Relaxed structures: PtIn2 with Au on 1 of 7 Pt sites and Pb on 1 of 14 In sites

The cell and atoms relaxed within their starting symmetry. The learned potential PET-MAD chose the sites of any additives.

The crystal (AuIn13PbPt6), relaxed in r2SCAN:
{"group": "R3", "cell": {"a": 12.056, "c": 11.198}, "sites": [["Au", "3a", 0, 0, 0.0076], ["In", "3a", 0, 0, 0.2573], ["In", "9b", 0.0487, 0.2377, 0.4175], ["In", "9b", 0.0496, 0.2451, 0.9162], ["In", "9b", 0.1387, 0.7152, 0.7507], ["In", "9b", 0.1421, 0.7156, 0.247], ["Pb", "3a", 0, 0, 0.7476], ["Pt", "9b", 0.0478, 0.2412, 0.6653], ["Pt", "9b", 0.1426, 0.7138, 0.9991]]}
